Relaxed structures: I4/m CsAgO(100) on P-3m1 La2O3(0001)

2 cells of CsAgO(100) on 9 of La2O3(0001), with [011] along [11-20]; the film is strained by +0.7% and −4.3% in the plane and +1.7% along its normal. The learned potential PET-MAD placed the film on the substrate, for up to three pairs of terminations. DFT then relaxed up to 6 Å on each side of the interface, with the rest of the substrate held and the rest of the film rigid, and the same atoms of each slab alone.

The interface (32 Ag, 32 Cs, 54 La and 113 O atoms), relaxed in r2SCAN+rVV10:
231
Lattice="11.7723 0 0 -5.8861 10.1951 0 0 0 53.76" pbc="T T F"
O -0.001 2.262 7.227
O 3.923 2.262 7.227
O 7.847 2.262 7.227
O -1.963 5.66 7.227
O 1.961 5.66 7.227
O 5.885 5.66 7.227
O -3.925 9.059 7.227
O -0.001 9.059 7.227
O 3.923 9.059 7.227
La 1.959 1.127 7.855
La 5.883 1.127 7.855
La 9.807 1.127 7.855
La -0.003 4.525 7.855
La 3.921 4.525 7.855
La 7.845 4.525 7.855
La -1.965 7.924 7.855
La 1.959 7.924 7.855
La 5.883 7.924 7.855
O 0.003 0.007 9.39
O 3.927 0.007 9.39
O 7.851 0.007 9.39
O -1.959 3.405 9.39
O 1.965 3.405 9.39
O 5.889 3.405 9.39
O -3.921 6.803 9.39
O 0.003 6.803 9.39
O 3.927 6.803 9.39
La -0.003 2.263 10.884
La 3.921 2.263 10.884
La 7.846 2.263 10.884
La -1.965 5.662 10.884
La 1.959 5.662 10.884
La 5.883 5.662 10.884
La -3.927 9.06 10.884
La -0.003 9.06 10.884
La 3.921 9.06 10.884
O 1.964 1.134 11.557
O 5.888 1.134 11.557
O 9.812 1.134 11.557
O 0.002 4.532 11.557
O 3.926 4.532 11.557
O 7.85 4.532 11.557
O -1.96 7.931 11.557
O 1.964 7.931 11.557
O 5.888 7.931 11.557
O 0 2.266 13.323
O 3.924 2.266 13.323
O 7.848 2.266 13.323
O -1.962 5.664 13.323
O 1.962 5.664 13.323
O 5.886 5.664 13.323
O -3.924 9.062 13.323
O 0 9.062 13.323
O 3.924 9.062 13.323
La 1.962 1.133 13.981
La 5.886 1.133 13.981
La 9.81 1.133 13.981
La 0 4.531 13.981
La 3.924 4.531 13.981
La 7.848 4.531 13.981
La -1.962 7.929 13.981
La 1.962 7.929 13.981
La 5.886 7.929 13.981
O 0 0 15.472
O 3.924 0 15.472
O 7.848 0 15.472
O -1.962 3.398 15.472
O 1.962 3.398 15.472
O 5.886 3.398 15.472
O -3.924 6.797 15.472
O 0 6.797 15.472
O 3.924 6.797 15.472
La 0 2.266 16.962
La 3.924 2.266 16.962
La 7.848 2.266 16.962
La -1.962 5.664 16.962
La 1.962 5.664 16.962
La 5.886 5.664 16.962
La -3.924 9.062 16.962
La 0 9.062 16.962
La 3.924 9.062 16.962
O 1.962 1.133 17.621
O 5.886 1.133 17.621
O 9.81 1.133 17.621
O 0 4.531 17.621
O 3.924 4.531 17.621
O 7.848 4.531 17.621
O -1.962 7.929 17.621
O 1.962 7.929 17.621
O 5.886 7.929 17.621
O 3.955 2.248 19.379
O 7.793 2.234 19.425
O 5.898 5.721 19.36
O -3.967 9.023 19.361
O 3.955 9.044 19.37
O 0 9.127 19.425
O 0.013 2.295 19.518
O -1.938 5.649 19.497
O 1.944 5.638 19.516
La 2.006 1.086 20.067
La 9.79 1.112 20.063
La 5.846 1.156 20.106
La -0.015 4.542 20.142
La 3.987 4.517 20.068
La 7.819 4.517 20.089
La 5.877 7.935 20.07
La -1.963 7.96 20.087
La 1.97 7.956 20.063
O 5.903 3.825 21.541
O -2.319 9.968 21.539
O 11.75 0.031 21.648
O 9.545 3.163 21.593
O 0.069 7.141 21.586
O 2.349 3.174 21.654
O -3.905 6.783 21.733
O 3.886 6.798 21.651
O 2.258 10.024 21.665
O 5.726 1.227 22.603
O 0.064 4.494 22.757
La 0.015 2.149 22.949
La 7.853 2.172 23.043
La 2.072 5.707 22.955
La 0.082 9.104 23.036
La -1.969 5.665 23.132
La 3.792 2.34 23.239
La 5.938 5.637 23.164
La -3.875 9.029 23.158
La 3.919 9.063 23.241
O 5.873 7.939 23.827
O 7.797 4.38 23.95
O -1.857 8.046 23.944
O 1.891 1.101 23.99
O 9.994 1.208 24.008
O 3.915 4.604 23.993
O 1.982 7.735 23.999
O 7.198 0.371 24.757
O -1.322 5.294 25.256
Ag 2.67 9.776 26.138
Ag 5.946 1.107 26.182
Cs 9.014 2.881 26.311
Cs 0.041 7.745 26.297
Ag 0.143 4.438 26.354
Ag -2.815 6.162 26.419
Cs 0.188 0.819 26.872
Cs 3.264 6.193 26.95
O 3.965 9.024 27.527
O 4.881 1.738 27.765
O 1.329 3.74 27.79
Cs 6.122 4.393 27.794
Cs -2.687 9.521 27.809
O 7.77 6.862 27.913
Ag 2.771 9.724 29.017
Ag 6.191 0.972 29.123
Ag -0.013 4.529 29.142
Ag -2.642 6.067 29.218
Cs 5.804 7.985 29.595
Cs 3.035 2.781 29.726
O 1.568 0.207 29.878
O 4.532 5.343 29.875
O 7.464 0.225 30.528
O -1.305 5.288 30.54
Cs 8.964 2.756 30.833
Cs 0.134 7.855 30.833
Ag 0.323 0.949 31.32
Ag 5.778 4.599 31.326
Ag 3.266 6.047 31.32
Ag -3.051 9.697 31.326
Cs 5.757 1.202 32.784
O -0.922 1.665 32.776
O 7.019 3.879 32.785
Cs 0.331 4.346 32.776
Cs -3.072 6.3 32.784
O 2.021 6.762 32.776
O -1.81 8.976 32.785
Cs 3.274 9.444 32.776
Ag 0.315 0.953 34.24
Ag 5.769 4.587 34.242
Ag 3.258 6.051 34.24
Ag -3.06 9.685 34.242
Cs 8.934 2.779 34.786
Cs 0.105 7.876 34.786
O 7.471 0.228 35.025
O -1.358 5.326 35.025
O 1.568 0.221 35.681
O 4.511 5.318 35.681
Cs 3.041 2.77 35.924
Cs 5.984 7.867 35.924
Ag 6.21 0.949 36.466
Ag -0.108 4.599 36.473
Ag -2.62 6.047 36.466
Ag 2.835 9.697 36.473
Cs -0.129 1.202 37.931
O 4.964 1.665 37.923
O 1.133 3.879 37.932
Cs 6.217 4.346 37.923
Cs 2.814 6.3 37.931
O -3.865 6.762 37.923
O 4.076 8.976 37.932
Cs -2.612 9.444 37.923
Ag 6.201 0.953 39.386
Ag -0.117 4.587 39.389
Ag -2.628 6.051 39.386
Ag 2.826 9.685 39.389
Cs 3.048 2.779 39.932
Cs 5.991 7.876 39.932
O 1.576 0.232 40.121
O 4.519 5.33 40.121
O 7.455 0.225 40.841
O -1.374 5.322 40.841
Cs 8.931 2.77 41.164
Cs 0.102 7.867 41.164
Ag 0.321 0.95 41.567
Ag 5.772 4.604 41.562
Ag 3.264 6.048 41.567
Ag -3.057 9.701 41.562
O -0.903 1.656 43.028
O 6.996 3.885 43.019
O 2.04 6.753 43.028
O -1.833 8.982 43.019
Cs 5.794 1.185 43.088
Cs 0.289 4.362 43.089
Cs -3.035 6.282 43.088
Cs 3.232 9.46 43.089
Ag 0.319 0.954 44.501
Ag 5.78 4.596 44.494
Ag 3.262 6.052 44.501
Ag -3.049 9.693 44.494
O 1.585 0.23 45.916
O 4.528 5.327 45.916
Cs 3.041 2.78 46.479
Cs 5.984 7.878 46.479

The strained slab of I4/m CsAgO(100) alone (32 Ag, 32 Cs and 32 O atoms), relaxed in r2SCAN+rVV10:
96
Lattice="11.7723 0 0 -5.8861 10.1951 0 0 0 35.84" pbc="T T F"
Cs 8.921 2.774 6.845
Cs 0.087 7.873 6.832
O 7.447 0.217 7.337
O -1.377 5.326 7.339
Ag 6.199 0.933 8.78
Ag -0.128 4.62 8.786
Ag -2.619 6.05 8.782
Ag 2.799 9.689 8.784
O 4.974 1.651 10.243
Cs 6.186 4.354 10.244
O -3.853 6.754 10.245
Cs -2.648 9.454 10.245
Cs -0.125 1.205 10.252
O 1.094 3.904 10.254
Cs 2.824 6.299 10.253
O 4.033 8.996 10.252
Ag 6.201 0.945 11.707
Ag -0.139 4.612 11.712
Ag -2.627 6.045 11.709
Ag 2.803 9.708 11.711
Cs 3.037 2.778 12.095
Cs 5.979 7.876 12.095
O 1.568 0.229 12.45
O 4.512 5.326 12.45
O 7.444 0.231 13.166
O -1.386 5.328 13.168
Cs 8.918 2.777 13.404
Cs 0.089 7.875 13.405
Ag 0.31 0.952 13.902
Ag 5.764 4.603 13.909
Ag 3.253 6.05 13.902
Ag -3.065 9.7 13.909
Cs 5.743 1.205 15.367
O -0.936 1.668 15.359
O 7.005 3.882 15.368
Cs 0.317 4.349 15.358
Cs -3.086 6.303 15.367
O 2.007 6.766 15.359
O -1.824 8.979 15.368
Cs 3.26 9.447 15.358
Ag 0.301 0.957 16.822
Ag 5.756 4.59 16.824
Ag 3.244 6.054 16.822
Ag -3.074 9.688 16.824
Cs 8.921 2.782 17.368
Cs 0.091 7.879 17.368
O 7.457 0.231 17.607
O -1.372 5.329 17.607
O 1.554 0.224 18.264
O 4.497 5.322 18.264
Cs 3.027 2.773 18.506
Cs 5.97 7.87 18.506
Ag 6.196 0.952 19.049
Ag -2.634 6.05 19.049
Ag -0.122 4.603 19.055
Ag 2.821 9.7 19.055
Cs -0.143 1.205 20.513
O 4.95 1.668 20.505
O 1.119 3.882 20.514
Cs 6.204 4.349 20.505
Cs 2.8 6.303 20.513
O -3.879 6.766 20.505
O 4.062 8.979 20.514
Cs -2.626 9.447 20.505
Ag 6.187 0.957 21.969
Ag -0.13 4.59 21.971
Ag -2.642 6.054 21.969
Ag 2.813 9.688 21.971
Cs 3.034 2.782 22.515
Cs 5.978 7.879 22.515
O 1.562 0.235 22.703
O 4.505 5.333 22.703
O 7.441 0.228 23.423
O -1.388 5.325 23.423
Cs 8.917 2.773 23.746
Cs 0.088 7.87 23.746
Ag 0.307 0.954 24.149
Ag 5.759 4.607 24.145
Ag 3.251 6.051 24.149
Ag -3.071 9.705 24.145
O -0.917 1.659 25.611
O 6.982 3.888 25.602
O 2.026 6.756 25.611
O -1.847 8.985 25.602
Cs 5.78 1.188 25.671
Cs 0.275 4.366 25.671
Cs -3.049 6.285 25.671
Cs 3.219 9.463 25.671
Ag 0.305 0.957 27.083
Ag 5.766 4.599 27.076
Ag 3.248 6.055 27.083
Ag -3.063 9.696 27.076
O 1.571 0.233 28.498
O 4.514 5.331 28.498
Cs 3.027 2.783 29.061
Cs 5.971 7.881 29.061
